Relaxed structures: amorphous SiO2/HfO2 with an oxide layer of 75% Gd and 25% Al

Each slab has the added oxide between SiO2 below and HfO2 above. Learned potentials melted, quenched and relaxed it. DFT then relaxed only its middle, for up to 12 steps.

A slab (Al2Gd6Hf24O108Si24), relaxed in r2SCAN:
164
Lattice="10.5 0 0 0 10.5 0 0 0 29" pbc="T T F"
O 4.016 4.548 5.313
O 1.372 5.433 5.432
O 9.2 5.596 5.385
O 5.059 8.904 5.394
O 6.581 5.103 5.519
O 3.246 7.139 5.493
O 7.426 7.683 5.558
O 7.062 10.428 5.631
O 5.934 2.507 5.677
O 8.515 2.015 5.78
O 2.529 9.743 5.771
Si 2.9 5.617 5.9
O 0.161 3.307 5.953
Si 5.436 4.038 5.984
Si 7.759 6.128 5.967
O 0.315 0.647 6.083
Si 0.003 4.905 6.106
Si 3.629 8.592 6.064
Si 6.535 8.962 6.06
Si 7.073 1.446 6.211
Si 9.963 1.967 6.483
Si 1.467 10.311 6.856
O 2.956 5.472 7.526
O 5.168 4.098 7.6
O 7.894 6.068 7.578
O 0.84 8.974 7.574
O 10.377 5.223 7.705
O 3.792 8.636 7.7
O 6.391 8.9 7.699
O 7.075 1.338 7.829
O 2.117 0.875 7.93
O 9.82 1.981 8.103
O 5.305 6.587 8.059
Si 4.356 5.309 8.324
O 4.625 1.343 8.409
Si 5.158 8.145 8.442
Si 9.157 5.873 8.558
O 9.134 9.969 8.567
Si 8.634 1.003 8.732
Si 10.283 8.831 8.791
O 9.663 7.37 9.009
Si 3.176 1.058 9.127
Si 6.107 1.62 9.495
O 6.404 3.211 9.75
O 8.611 4.932 9.741
O 3.113 10.087 9.828
O 4.079 5.2 9.909
O 7.745 1.171 10.02
O 5.169 8.314 10.012
O 2.43 2.03 10.23
O 0.535 9.217 10.203
Si 7.443 4.163 10.641
O 5.473 0.833 10.813
Si 2.012 9.54 10.856
O 10.294 1.454 11.216
O 6.401 5.298 11.165
Si 4.314 8.146 11.342
O 2.689 8.161 11.325
Si 4.8 5.214 11.396
Si 1.374 1.719 11.472
O 7.388 9.608 11.808
O 8.161 3.474 11.87
O 1.794 0.159 11.997
O 4.566 6.737 12.085
Gd 9.513 9.746 12.139
Si 6.066 10.435 12.061
O 4.165 4.188 12.402
O 4.817 9.313 12.361
O 1.384 2.853 12.629
Gd 9.6 2.686 13.186
O 10.416 8.14 13.172
O 6.115 0.794 13.431
O 9.42 0.611 13.844
Gd 2.67 4.234 14.002
Gd 4.655 7.86 14.287
O 6.564 7.365 14.539
Al 0.309 7.277 14.617
O 1.864 6.381 14.878
Si 6.059 0.824 15.055
O 8.294 3.807 15.132
O 4.322 5.581 15.094
O 9.636 6.054 15.167
O 0.397 3.647 15.278
O 5.656 2.342 15.525
Gd 6.562 5.475 15.463
O 4.945 10.166 15.508
O 2.891 2.77 15.595
Hf 9.661 0.016 15.737
O 1.033 0.678 15.737
O 7.504 0.563 15.78
Si 9.62 4.569 15.757
O 0.193 8.589 15.852
Al 3.003 6.219 16.3
O 3.944 7.77 16.397
Hf 1.179 2.259 16.754
O 9.616 1.619 17.011
Hf 4.311 2.973 17.027
Gd 7.548 2.574 17.139
O 3.092 4.7 17.321
Hf 4.372 9.397 17.281
O 5.934 4.211 17.43
O 9.419 4.42 17.37
O 6.895 6.566 17.372
O 9.36 9.605 17.677
O 2.393 9.702 17.673
O 1.942 6.835 17.781
Hf 0.759 8.398 17.762
O 5.467 1.456 17.917
O 6.255 9.248 17.92
O 2.878 1.904 17.987
O 9.796 7.12 18.34
Hf 7.911 8.025 18.278
O 0.69 1.581 18.977
O 7.851 1.506 19.103
Hf 6.064 5.526 19.092
O 4.423 6.702 19.105
Hf 9.53 0.497 19.164
Hf 9.44 5.341 19.217
Hf 2.827 5.495 19.18
Hf 6.245 0.273 19.276
Hf 2.348 0.442 19.26
O 4.261 10.02 19.491
O 7.788 4.236 19.64
O 0.821 4.663 19.64
O 0.753 9.533 19.631
O 4.329 4.189 19.683
O 7.682 6.766 19.728
O 7.906 9.537 19.766
O 2.551 0.245 21.323
O 6.054 0.244 21.321
O 9.551 0.245 21.326
O 2.553 5.493 21.311
O 6.054 5.494 21.311
O 9.553 5.493 21.31
O 2.553 2.964 21.51
O 6.05 2.966 21.511
O 9.551 2.966 21.512
O 2.553 8.219 21.515
O 6.051 8.218 21.514
O 9.552 8.218 21.516
Hf 0.802 4.079 21.792
Hf 4.302 4.079 21.794
Hf 7.801 4.08 21.793
Hf 0.802 9.333 21.808
Hf 4.303 9.331 21.805
Hf 7.802 9.332 21.806
Hf 2.552 1.496 22.905
Hf 6.051 1.494 22.904
Hf 9.55 1.498 22.906
Hf 2.552 6.741 22.897
Hf 6.051 6.741 22.897
Hf 9.551 6.74 22.897
O 0.803 0.199 23.282
O 4.306 0.197 23.279
O 7.8 0.199 23.282
O 0.802 2.641 23.322
O 4.3 2.639 23.325
O 7.8 2.641 23.323
O 0.801 5.445 23.267
O 4.303 5.445 23.268
O 7.804 5.446 23.267
O 0.802 7.885 23.326
O 4.3 7.885 23.327
O 7.8 7.886 23.326

A slab (Al2Gd6Hf24O108Si24), relaxed in r2SCAN:
164
Lattice="10.5 0 0 0 10.5 0 0 0 29" pbc="T T F"
O 6.726 3.791 5.095
O 4.233 2.712 5.164
O 1.91 1.123 5.554
O 9.252 4.657 5.591
Si 5.255 3.833 5.78
O 4.84 5.424 5.758
O 0.233 6.815 5.908
O 0.331 9.541 5.93
Si 3.357 1.663 6.081
Si 7.985 3.82 6.122
O 4.16 0.255 6.309
O 8.288 2.269 6.441
O 8.543 8.26 6.383
Si 10.364 5.351 6.546
Si 10.164 8.204 6.543
Si 1.011 0.326 6.655
O 1.026 4.237 6.689
O 6.202 9.382 6.782
O 4.175 7.852 6.915
Si 4.406 6.244 7.124
Si 4.647 9.438 7.162
O 10.489 1.35 7.361
O 2.946 2.609 7.362
O 5.408 3.419 7.376
Si 7.622 9.087 7.436
O 7.623 4.59 7.513
O 3.037 5.492 7.515
Si 8.918 1.454 7.679
Si 2.288 4.052 7.69
O 8.337 10.475 7.773
O 1.908 10.267 7.88
O 9.9 5.67 8.078
O 10.433 8.205 8.157
O 5.475 5.844 8.333
Si 6.268 4.406 8.366
O 4.267 9.809 8.703
O 7.386 8.302 8.821
O 8.599 2.178 9.077
Si 10.288 6.881 9.084
O 1.871 4.04 9.265
Si 2.732 10.144 9.266
O 1.235 6.559 9.709
O 6.721 3.842 9.844
O 2.243 1 10.077
Si 8.046 2.981 10.317
Si 1.97 5.266 10.341
O 9.235 7.2 10.281
Si 7.819 8.144 10.371
O 2.377 8.999 10.38
O 8.052 9.675 10.845
O 9.234 3.958 10.889
O 3.413 5.459 10.982
O 10.203 0.485 11.102
Si 1.224 1.016 11.363
O 7.798 1.813 11.416
O 7.001 7.308 11.425
Si 8.668 0.401 11.659
O 1.03 4.958 11.679
O 0.967 2.488 11.933
Si 2.275 8.994 12.018
Si 10.479 3.757 12.066
Gd 8.481 5.897 12.41
O 1.967 0.059 12.459
O 0.968 8.202 12.59
O 3.536 8.365 12.755
Gd 3.353 5.172 13.103
O 8.469 0.261 13.25
O 5.099 0.841 13.345
O 9.704 4.061 13.383
O 6.885 5.321 13.616
O 9.582 6.974 13.891
O 3.243 3.063 13.984
Si 0.587 7.426 13.966
O 1.759 6.247 14.22
Si 4.242 1.796 14.306
Hf 7.058 1.027 14.406
Gd 4.747 8.455 14.485
O 4.707 6.178 14.58
O 5.611 2.453 15.043
Si 6.307 5.905 14.976
O 6.325 9.944 15.21
O 3.342 1.061 15.475
O 6.694 7.436 15.458
O 0.867 8.147 15.457
O 8.166 1.671 15.938
O 6.658 4.848 16.149
O 0.699 1.396 16.2
Hf 2.14 2.848 16.153
O 1.094 4.524 16.257
Hf 1.869 6.422 16.309
O 3.407 8.069 16.308
Al 5.566 3.546 16.372
Al 7.004 8.892 16.421
Gd 1.953 10.001 16.391
O 3.88 4.097 16.492
O 8.518 9.568 16.914
Hf 9.402 0.976 17.302
Gd 9.409 4.696 17.702
O 0.464 6.517 17.817
O 5.903 9.076 17.8
O 8.131 6.442 17.941
O 5.614 2.997 18.025
O 2.926 6.158 18.03
O 0.378 9.935 18.036
O 2.489 2.693 18.125
O 10.076 2.644 18.287
Gd 9.464 8.133 18.29
O 3.05 9.842 18.328
O 5.316 6.202 18.36
Hf 4.161 7.99 18.387
Hf 4.095 4.462 18.59
O 7.897 0.974 18.938
O 7.871 4.328 19.34
Hf 6.923 6.207 19.528
Hf 6.769 2.637 19.617
Hf 1.149 2.903 19.595
Hf 6.657 9.785 19.62
Hf 1.555 6.256 19.665
Hf 1.574 9.677 19.681
O 2.744 7.894 19.848
O 7.878 8.195 19.794
O 2.623 4.504 19.93
O 0.117 4.685 19.954
O 0.29 8.049 20.107
O 5.34 8.209 20.11
O 0.724 1.013 20.157
O 5.586 1 20.161
O 5.446 4.408 20.153
O 6.687 2.798 21.75
O 1.433 9.787 21.748
O 6.683 9.791 21.746
O 1.437 2.795 21.751
O 1.435 6.286 21.752
O 6.686 6.288 21.752
O 9.408 2.79 21.944
O 9.407 6.289 21.948
O 4.155 9.784 21.944
O 9.406 9.79 21.939
O 4.159 2.788 21.951
O 4.157 6.286 21.951
Hf 0.021 1.04 22.23
Hf 5.268 1.036 22.232
Hf 0.023 4.539 22.234
Hf 5.274 4.538 22.238
Hf 0.02 8.038 22.231
Hf 5.269 8.036 22.234
Hf 2.685 2.785 23.338
Hf 7.935 2.788 23.334
Hf 2.683 6.283 23.339
Hf 7.935 6.288 23.337
Hf 2.682 9.782 23.335
Hf 7.934 9.788 23.33
O 1.387 1.04 23.704
O 6.638 1.042 23.703
O 1.39 4.538 23.712
O 6.641 4.541 23.713
O 1.386 8.035 23.707
O 6.639 8.043 23.705
O 3.827 1.03 23.757
O 9.079 1.036 23.755
O 3.833 4.534 23.764
O 9.082 4.537 23.758
O 3.828 8.036 23.762
O 9.079 8.042 23.756

A slab (Al2Gd6Hf24O108Si24), relaxed in r2SCAN:
164
Lattice="10.5 0 0 0 10.5 0 0 0 30" pbc="T T F"
O 2.177 1.953 5.402
O 4.917 3.121 5.664
O 10.025 1.533 5.82
O 7.594 2.522 5.917
O 1.139 9.95 5.922
O 7.888 10.375 6.049
Si 1.027 1.058 6.181
Si 3.613 2.255 6.175
O 4.228 0.771 6.349
O 7.317 7.693 6.447
Si 8.544 1.323 6.465
Si 6.32 3.353 6.501
O 6.665 4.953 6.509
O 0.892 7.412 6.661
O 9.104 5.886 6.782
O 3.289 8.769 6.8
O 0.946 4.78 7.003
Si 1.653 8.799 6.969
Si 7.343 9.203 7.049
Si 7.544 6.204 7.089
Si 0.102 6.146 7.311
Si 4.272 9.977 7.319
O 5.803 9.532 7.441
O 3.107 3.1 7.475
O 1.308 1.248 7.786
O 6.145 2.661 7.98
Si 2.081 4.221 8.011
O 8.712 1.345 8.11
O 8.376 9.32 8.329
O 3.034 5.487 8.366
O 1.35 9.315 8.511
O 3.615 0.023 8.704
O 7.179 6.339 8.668
Si 2.012 0.276 8.898
O 10.498 6.438 8.89
Si 8.544 0.18 9.233
O 1.507 3.629 9.36
Si 6.358 2.074 9.524
O 4.76 7.158 9.478
O 6.899 0.563 9.565
Si 3.417 6.31 9.693
Si 6.282 6.748 9.9
O 2.206 7.319 10.083
O 1.664 1.054 10.285
Si 0.67 6.852 10.298
O 7.413 2.957 10.43
O 9.412 0.192 10.519
O 5 2.171 10.504
Si 1.051 2.557 10.458
O 10.007 2.942 10.581
O 7.088 7.967 10.595
O 3.432 5.233 10.943
O 6.078 5.556 10.938
O 10.384 7.925 11.189
O 0.796 5.525 11.319
Si 8.655 3.172 11.431
O 1.818 3.141 11.816
Si 2.197 4.742 11.825
O 8.4 4.69 12.027
Si 5.1 2.05 12.131
Si 7.152 8.258 12.156
O 6.385 1.151 12.583
O 5.857 9.009 12.636
O 8.51 9.079 12.63
Si 10.078 8.487 12.673
Hf 6.363 5.11 12.786
O 3.985 1.013 12.901
O 9.013 2.484 12.877
O 5.088 3.491 12.892
O 7.351 6.921 13.055
O 0.436 9.733 13.225
Gd 10.21 4.964 13.42
O 2.145 5.091 13.389
Al 5.303 10.376 13.509
Gd 8.313 0.628 13.7
O 4.893 6.311 13.682
O 10.016 7.187 13.708
Gd 2.168 0.281 14.045
O 3.929 9.117 14.295
O 7.45 4.758 14.607
Si 4.653 7.606 14.614
O 6.325 0.222 14.923
Gd 8.116 7.192 15.137
Gd 3.055 4.418 15.249
O 2.097 2.269 15.275
O 9.802 1.248 15.413
O 0.51 4.448 15.433
O 6.046 8.067 15.416
O 8.695 9.234 15.579
O 3.62 6.994 15.781
O 1.464 9.375 15.896
Si 6.965 4.483 16.135
Hf 0.378 2.665 16.305
O 5.315 4.598 16.286
Al 6.183 9.681 16.306
Hf 10.192 10.061 16.517
O 7.711 5.811 16.889
Hf 3.01 8.61 16.884
O 7.729 3.355 17.006
O 4.527 9.852 16.963
O 0.797 1.062 17.503
O 2.759 4.556 17.628
O 7.026 10.161 17.77
O 10.236 3.761 18.065
Hf 4.705 5.545 18.121
O 5.655 7.267 18.082
O 2.709 7.088 18.239
O 9.975 6.316 18.416
O 9.849 9.505 18.436
Hf 8.261 4.716 18.54
Hf 1.118 5.022 18.701
O 2.564 9.618 18.654
O 6.255 4.644 18.872
Gd 4.541 0.436 19.006
Hf 8.039 0.285 19.342
Hf 1.052 0.38 19.386
O 2.7 1.634 19.543
O 9.727 1.427 19.589
O 6.436 1.538 19.576
Hf 6.214 7.682 19.915
Hf 9.763 7.738 19.852
Hf 2.749 7.963 20.041
O 4.439 6.232 20.132
O 8.045 6.27 20.084
O 4.64 8.935 20.138
O 7.929 8.883 20.101
O 1.161 6.352 20.221
O 0.915 8.925 20.373
O 1.062 3.781 20.616
O 8.157 3.658 20.72
O 4.547 3.586 20.982
O 4.541 1.134 21.308
O 8.077 1.135 21.347
O 1.018 1.207 21.34
Hf 2.864 2.527 21.403
Hf 6.263 2.527 21.378
Hf 9.778 2.501 21.405
O 6.29 6.99 21.848
O 2.788 6.991 21.853
O 9.802 6.987 21.852
Hf 4.559 5.456 22.05
Hf 8.064 5.454 22.05
Hf 1.06 5.453 22.052
O 2.808 4.468 22.549
O 6.31 4.47 22.547
O 2.793 9.561 22.53
O 6.298 9.563 22.518
O 9.793 9.557 22.532
O 9.808 4.464 22.557
Hf 1.038 0.16 23.077
Hf 4.54 0.162 23.067
Hf 8.041 0.162 23.078
O 2.798 1.498 23.232
O 6.297 1.498 23.234
O 9.799 1.494 23.25
Hf 2.795 7.893 23.659
Hf 6.296 7.898 23.653
Hf 9.799 7.89 23.66
O 1.05 6.639 23.797
O 4.549 6.643 23.791
O 8.049 6.645 23.788
O 1.045 9.08 24.378
O 4.551 9.084 24.37
O 8.039 9.083 24.378

A slab (Al2Gd6Hf24O108Si24), relaxed in r2SCAN:
164
Lattice="10.5 0 0 0 10.5 0 0 0 29" pbc="T T F"
O 7.251 0.693 5.204
O 0.292 7.362 5.235
O 4.544 0.043 5.287
O 9.718 9.804 5.319
O 3.735 7.748 5.429
O 1.915 9.595 5.359
O 5.562 2.706 5.677
O 0.119 4.393 5.652
Si 5.759 1.071 5.841
Si 0.486 8.895 5.804
Si 3.477 9.357 5.81
Si 8.717 0.44 5.936
O 9.642 1.796 5.934
O 4.323 5.068 5.934
Si 0.344 5.976 6.131
Si 3.5 6.407 6.391
Si 5.507 4.121 6.549
Si 10.071 3.192 6.646
O 1.92 6.02 6.609
O 6.832 5.11 6.681
O 9.479 6.137 7.061
O 5.866 0.78 7.437
O 8.721 3.647 7.411
O 0.529 8.757 7.438
O 3.595 9.379 7.438
O 8.28 10.356 7.407
Si 8.234 5.179 7.548
O 4.152 6.838 7.818
O 6.113 8.684 7.824
O 0.654 3.058 7.863
O 5.189 3.599 8.057
Si 6.819 10.139 8.09
Si 4.563 8.34 8.242
O 0.574 0.648 8.434
Si 0.458 9.596 8.81
Si 0.358 2.102 9.162
O 8.173 5.307 9.16
Si 5.418 3.745 9.682
O 1.81 9.33 9.682
O 6.924 10.302 9.655
O 9.485 2.814 9.764
O 4.212 8.488 9.813
O 9.817 9.21 9.879
O 6.955 3.217 10.148
Si 8.382 3.967 10.076
O 5.184 5.207 10.216
O 4.545 2.567 10.404
O 1.225 1.874 10.504
Si 3.064 9.322 10.652
O 3.663 0.249 11.108
Si 6.806 9.885 11.219
O 9.049 7.288 11.366
Si 4.647 1.452 11.547
Si 9.508 8.873 11.461
O 8.694 4.585 11.58
O 6.105 8.546 11.593
O 6.163 0.814 11.793
Gd 4.857 6.715 11.77
O 8.31 9.932 11.825
O 1.257 3.906 11.923
Si 0.875 2.357 12.032
O 2.778 8.463 11.983
Si 9.184 5.975 12.291
O 9.848 1.996 12.473
O 2.997 5.791 12.62
O 0.005 9.08 12.7
O 0.236 5.937 12.829
O 4.44 2.034 13.04
Gd 7.701 2.277 12.978
Si 1.654 5.045 12.991
O 1.722 1.637 13.202
O 5.591 5.43 13.385
O 8.383 6.241 13.678
Si 2.835 8.494 13.652
O 4.343 7.972 13.896
Gd 10.384 0.479 14.209
O 2.318 9.935 14.206
Hf 3.34 1.148 14.429
Al 6.983 5.37 14.401
O 1.882 4.466 14.495
O 1.955 7.41 14.472
O 8.258 1.117 14.625
O 7.572 3.73 14.631
Gd 10.3 7.451 14.623
Gd 3.937 6.061 14.926
O 4.686 10.435 15.286
O 9.589 9.322 15.441
O 0.035 2.447 15.754
O 6.295 6.088 15.833
O 2.945 2.185 16.072
O 0.008 5.905 16.123
Gd 8.447 2.501 16.311
Hf 1.362 3.83 16.384
O 6.627 8.902 16.445
Si 5.042 9.37 16.443
Al 8.367 9.38 16.665
O 4.206 7.958 16.753
O 2.652 5.415 16.908
O 8.7 7.842 17.502
O 8.519 0.361 17.579
Hf 6.738 6.91 17.582
O 4.779 10.325 17.791
O 1.823 10.438 17.837
Hf 10.072 6.381 17.941
Hf 3.249 1.347 18.017
O 0.03 4.307 17.962
O 8.141 5.513 18.092
O 5.036 5.789 18.246
O 1.976 2.853 18.327
Hf 3.227 6.776 18.252
O 1.153 7.555 18.534
O 7.803 2.665 18.584
O 4.658 2.621 18.76
O 6.167 8.078 19.099
Hf 8.544 0.946 19.453
Hf 1.55 9.451 19.464
Hf 8.422 4.225 19.609
Hf 4.838 4.324 19.591
O 3.37 8.331 19.551
Hf 0.957 3.768 19.71
Hf 5.074 9.523 19.661
O 3.023 5.248 19.916
O 3.169 0.333 20.021
O 9.893 2.642 20.017
O 10.252 10.458 20.014
O 6.722 0.284 20.098
O 10.145 5.422 20.062
O 6.656 4.98 20.174
O 1.41 4.154 21.729
O 4.91 4.152 21.727
O 8.407 4.154 21.73
O 1.411 9.404 21.726
O 4.908 9.401 21.727
O 8.407 9.404 21.724
O 1.41 1.431 21.922
O 4.909 1.427 21.922
O 8.408 1.43 21.921
O 1.408 6.679 21.92
O 4.909 6.676 21.922
O 8.408 6.678 21.921
Hf 3.158 0.313 22.213
Hf 6.658 0.313 22.212
Hf 10.159 0.316 22.209
Hf 3.157 5.563 22.21
Hf 6.658 5.563 22.212
Hf 10.158 5.564 22.213
Hf 1.41 2.899 23.313
Hf 4.91 2.898 23.311
Hf 8.409 2.899 23.312
Hf 1.41 8.149 23.309
Hf 4.909 8.147 23.311
Hf 8.409 8.149 23.308
O 3.159 1.749 23.739
O 6.66 1.749 23.738
O 10.159 1.751 23.737
O 3.16 4.19 23.683
O 6.656 4.19 23.685
O 10.159 4.192 23.685
O 3.158 6.998 23.735
O 6.659 6.999 23.737
O 10.159 7.002 23.736
O 3.158 9.44 23.684
O 6.659 9.44 23.683
O 10.158 9.442 23.678

A slab (Al2Gd6Hf24O108Si24), relaxed in r2SCAN:
164
Lattice="10.5 0 0 0 10.5 0 0 0 29" pbc="T T F"
O 6.674 5.241 5.167
O 9.338 4.465 5.307
O 5.724 2.921 5.411
O 8.583 6.984 5.396
O 5.652 0.36 5.54
O 3.814 4.537 5.622
O 0.122 8.522 5.638
O 7.84 9.416 5.634
O 0.932 2.723 5.683
Si 8.158 5.497 5.796
O 5.369 8.294 5.787
O 1.144 0.239 5.881
Si 5.435 4.437 5.865
O 3.397 1.702 5.974
O 3.029 6.829 6.003
Si 9.041 8.372 6.052
Si 5.002 1.686 6.157
Si 6.322 9.556 6.2
Si 0.051 3.935 6.261
Si 1.845 1.586 6.383
O 1.177 5.092 6.483
O 2.973 9.179 6.528
Si 1.333 9.261 6.485
Si 2.759 5.348 6.584
Si 4.019 7.942 6.619
O 5.596 4.886 7.428
O 8.157 5.403 7.424
O 5.412 1.902 7.702
O 9.838 3.473 7.656
O 8.956 8.503 7.674
O 6.14 9.698 7.818
O 1.737 1.59 8.003
O 0.969 8.95 8.042
O 4.577 7.365 8.055
O 3.217 5.222 8.167
Si 8.679 4.283 8.474
Si 4.744 5.787 8.48
O 9.903 0.354 8.736
Si 9.995 9.21 8.687
O 7.448 3.324 8.932
Si 6.269 2.228 9.043
Si 0.759 1.153 9.253
Si 6.024 9.954 9.389
O 6.865 0.848 9.638
O 9.103 4.962 9.899
O 4.542 10.09 9.891
O 5.017 5.389 10.017
O 0.454 2.547 10.071
O 5.119 2.712 10.118
O 9.998 8.609 10.156
O 1.585 0.241 10.258
O 6.763 8.758 10.253
O 2.828 3.734 10.498
Si 4.407 4.042 10.771
Gd 3.388 0.864 11.11
Si 1.379 3.324 11.155
Si 9.517 5.156 11.477
O 0.535 4.599 11.63
Si 9.875 8.303 11.707
O 9.617 6.729 11.806
Si 6.937 8.688 11.837
O 8.505 9.048 12.243
O 4.775 4.118 12.302
O 1.861 2.372 12.389
O 8.53 4.544 12.638
O 6.721 7.318 12.66
O 0.504 8.816 12.742
O 6.179 9.814 12.747
O 3.533 10.299 12.947
Gd 6.311 5.259 13.259
Si 4.853 10.022 13.759
O 9.957 1.878 14.146
O 7.161 2.52 14.129
Hf 1.457 2.472 14.389
Si 0.519 8.6 14.383
O 0.571 4.225 14.453
Gd 7.801 8.639 14.548
O 5.249 0.81 14.647
Hf 8.904 3.575 14.639
O 10.287 7.167 14.633
O 4.548 5.807 14.735
O 4.914 8.699 14.699
O 2.032 8.56 14.92
O 9.953 9.624 15.124
Si 6.645 1.424 15.196
O 7.091 4.825 15.315
Al 0.436 5.717 15.407
Hf 3.571 7.372 15.398
O 7.651 0.14 15.545
O 3.063 2.86 15.499
Al 9.761 0.894 15.749
O 1.001 1.314 16.029
Gd 4.891 4.02 16.047
O 9.441 5.102 16.064
O 1.979 6.052 16.216
O 8.812 2.399 16.281
O 7.269 7.601 16.315
O 6.23 2.185 16.603
Hf 7.776 5.715 17.052
O 3.791 7.59 17.358
Gd 2.426 1.995 17.589
O 9.336 0.507 17.712
O 4.033 0.396 17.823
Gd 8.066 9.173 17.817
O 3.506 4.118 17.88
O 5.975 5.046 17.913
O 9.07 7.172 17.989
Hf 7.772 2.094 18.05
Hf 2.57 5.987 18.248
O 8.434 4.036 18.256
Hf 3.013 9.228 18.384
O 1.505 10.479 18.604
O 6.83 0.187 18.714
O 0.794 5.391 18.868
O 1.659 7.762 18.899
O 0.75 2.491 18.998
O 6.201 2.566 19.293
Hf 4.889 4.107 19.431
Hf 10.386 0.65 19.463
Hf 5.11 0.773 19.515
Hf 9.975 4 19.508
Hf 10.281 7.293 19.52
O 9.415 9.226 19.801
O 8.939 2.139 19.945
O 3.779 2.327 19.917
O 3.694 5.712 19.923
O 3.995 9.463 19.994
O 9.105 5.777 20.124
O 5.037 0.529 21.614
O 10.289 0.538 21.618
O 5.031 4.032 21.609
O 10.282 4.046 21.615
O 5.039 7.528 21.617
O 10.29 7.552 21.626
O 2.508 0.536 21.81
O 7.758 0.536 21.814
O 2.502 4.035 21.802
O 7.754 4.042 21.808
O 2.508 7.538 21.813
O 7.76 7.541 21.821
Hf 3.618 2.287 22.091
Hf 8.868 2.291 22.095
Hf 3.622 5.785 22.092
Hf 8.872 5.791 22.105
Hf 3.623 9.286 22.097
Hf 8.876 9.291 22.109
Hf 1.035 0.539 23.203
Hf 6.284 0.534 23.202
Hf 1.034 4.039 23.198
Hf 6.28 4.035 23.197
Hf 1.04 7.541 23.208
Hf 6.285 7.533 23.205
O 2.178 2.29 23.62
O 4.983 2.286 23.567
O 7.425 2.287 23.62
O 10.234 2.298 23.569
O 2.184 5.785 23.619
O 4.987 5.778 23.57
O 7.43 5.784 23.629
O 10.241 5.795 23.578
O 2.183 9.291 23.626
O 4.988 9.282 23.575
O 7.43 9.287 23.631
O 10.24 9.299 23.589

A slab (Al2Gd6Hf24O108Si24), relaxed in r2SCAN:
164
Lattice="10.5 0 0 0 10.5 0 0 0 29" pbc="T T F"
O 9.456 5.36 5.182
O 6.75 5.894 5.204
O 4.896 7.964 5.178
O 4.37 0.25 5.479
O 0.571 7.324 5.479
O 1.628 4.806 5.564
O 4.18 5.397 5.636
O 2.514 9.02 5.58
Si 5.356 6.507 5.797
O 6.089 2.103 5.945
O 3.513 2.834 5.923
Si 0.357 5.767 5.918
Si 4.083 9.208 5.902
O 0.042 10.028 5.932
Si 8.049 5.33 6.009
Si 1.043 8.726 6.139
Si 3.06 4.377 6.237
Si 4.574 1.642 6.296
O 7.927 3.803 6.517
O 8.487 1.21 6.714
Si 7.349 2.369 6.926
Si 9.803 0.37 7.136
O 8.207 6.273 7.329
O 5.62 6.753 7.38
O 0.142 5.611 7.538
O 4.476 9.098 7.483
O 1.114 8.47 7.731
O 0.369 1.413 7.841
O 4.504 1.344 7.901
O 2.906 4.525 7.86
Si 4.758 7.742 8.317
O 9.441 9.755 8.265
Si 9.351 6.058 8.443
O 6.78 2.412 8.462
O 3.315 7.041 8.483
Si 0.017 8.71 8.889
Si 5.223 2.484 8.972
Si 3.677 5.381 9.042
O 4.804 4.109 9.181
O 9.653 7.388 9.279
Si 0.685 1.62 9.435
O 9.026 4.8 9.408
O 0.702 3.2 9.834
O 5.409 7.766 9.794
O 2.03 0.795 9.936
O 9.978 0.945 10.271
O 0.701 9.074 10.284
O 5.102 1.863 10.449
Si 9.97 4.09 10.528
O 3.28 8.884 10.515
O 3.6 5.996 10.654
Si 2.034 9.86 10.734
O 7.49 0.887 11.034
Si 4.241 7.618 10.964
Si 8.972 1.42 11.439
O 9.108 3.037 11.415
O 0.108 5.259 11.409
Si 6.086 1.41 11.655
O 7.622 5.165 12.436
O 4.813 7.863 12.424
O 1.904 10.096 12.364
O 5.292 0.262 12.476
O 6.486 2.629 12.643
Gd 1.929 5.219 12.739
O 1.789 7.384 12.685
O 7.793 8.46 12.744
Gd 9.153 6.589 12.814
O 9.352 0.792 12.869
O 3.334 3.277 13.121
Si 6.989 4.03 13.35
Si 1.458 8.777 13.383
Al 8.855 9.709 13.454
O 10.347 8.799 13.643
Hf 5.998 9.081 13.643
Gd 3.416 0.936 13.788
O 5.63 4.536 14.083
O 0.179 5.147 14.104
Si 4.113 4.07 14.334
O 8.048 3.585 14.536
O 7.535 10.171 14.515
O 3.252 5.412 14.61
O 2.353 9.154 14.671
O 8.441 6.417 14.989
O 4.933 10.498 15.077
O 5.732 7.826 15.163
O 2.091 1.338 15.48
O 4.098 2.959 15.529
Gd 8.212 1.555 15.608
Hf 9.462 4.797 15.565
Gd 3.439 7.21 16.01
Hf 7.394 7.51 16.322
O 9.579 10.465 16.311
Si 2.849 2.397 16.467
Gd 1.204 9.988 16.621
O 9.503 3.057 16.709
O 1.471 7.643 16.896
O 1.947 3.619 16.956
Hf 5.323 10.495 17.061
O 7.013 9.373 17.226
O 3.984 8.972 17.265
O 6.806 1.578 17.358
O 10.09 5.432 17.361
O 9.152 7.976 17.357
O 3.719 1.443 17.5
O 6.854 6.297 17.632
Al 8.764 9.67 17.692
O 0.858 1.467 17.921
O 3.966 6.499 18.102
Hf 0.347 3.542 18.171
Hf 0.303 7.114 18.419
O 0.485 9.335 18.729
O 8.751 0.319 19.012
Hf 7.647 2.181 19.133
O 3.92 3.701 19.123
O 7.746 4.162 19.113
O 1.316 5.201 19.096
O 4.808 10.295 19.143
Hf 4.224 8.318 19.204
Hf 4.023 1.721 19.525
Hf 7.509 6.059 19.505
Hf 0.265 0.647 19.577
Hf 3.219 5.415 19.558
O 9.682 2.478 19.797
O 9.21 7.02 19.855
O 5.808 7.325 19.994
O 2.516 7.544 19.969
O 2.134 1.791 20.087
O 5.92 2.15 20.07
O 0.542 0.799 21.653
O 4.052 0.799 21.654
O 7.543 0.798 21.657
O 0.542 6.05 21.653
O 7.543 6.047 21.657
O 4.049 6.05 21.655
O 0.541 3.323 21.846
O 4.044 3.325 21.847
O 0.544 8.574 21.845
O 4.046 8.575 21.849
O 7.541 3.323 21.853
O 7.544 8.573 21.851
Hf 2.294 2.211 22.137
Hf 5.793 2.207 22.142
Hf 9.291 2.208 22.139
Hf 2.295 7.46 22.137
Hf 5.795 7.458 22.141
Hf 9.293 7.459 22.139
Hf 0.543 4.794 23.235
Hf 4.044 4.794 23.237
Hf 7.543 4.793 23.24
Hf 0.545 10.044 23.235
Hf 4.047 10.044 23.238
Hf 7.546 10.043 23.24
O 2.295 0.837 23.605
O 5.794 0.834 23.616
O 9.294 0.836 23.612
O 2.293 6.086 23.607
O 5.793 6.084 23.614
O 9.292 6.086 23.611
O 2.292 3.646 23.661
O 5.791 3.643 23.667
O 9.294 3.646 23.664
O 2.295 8.896 23.662
O 5.795 8.893 23.666
O 9.297 8.896 23.663
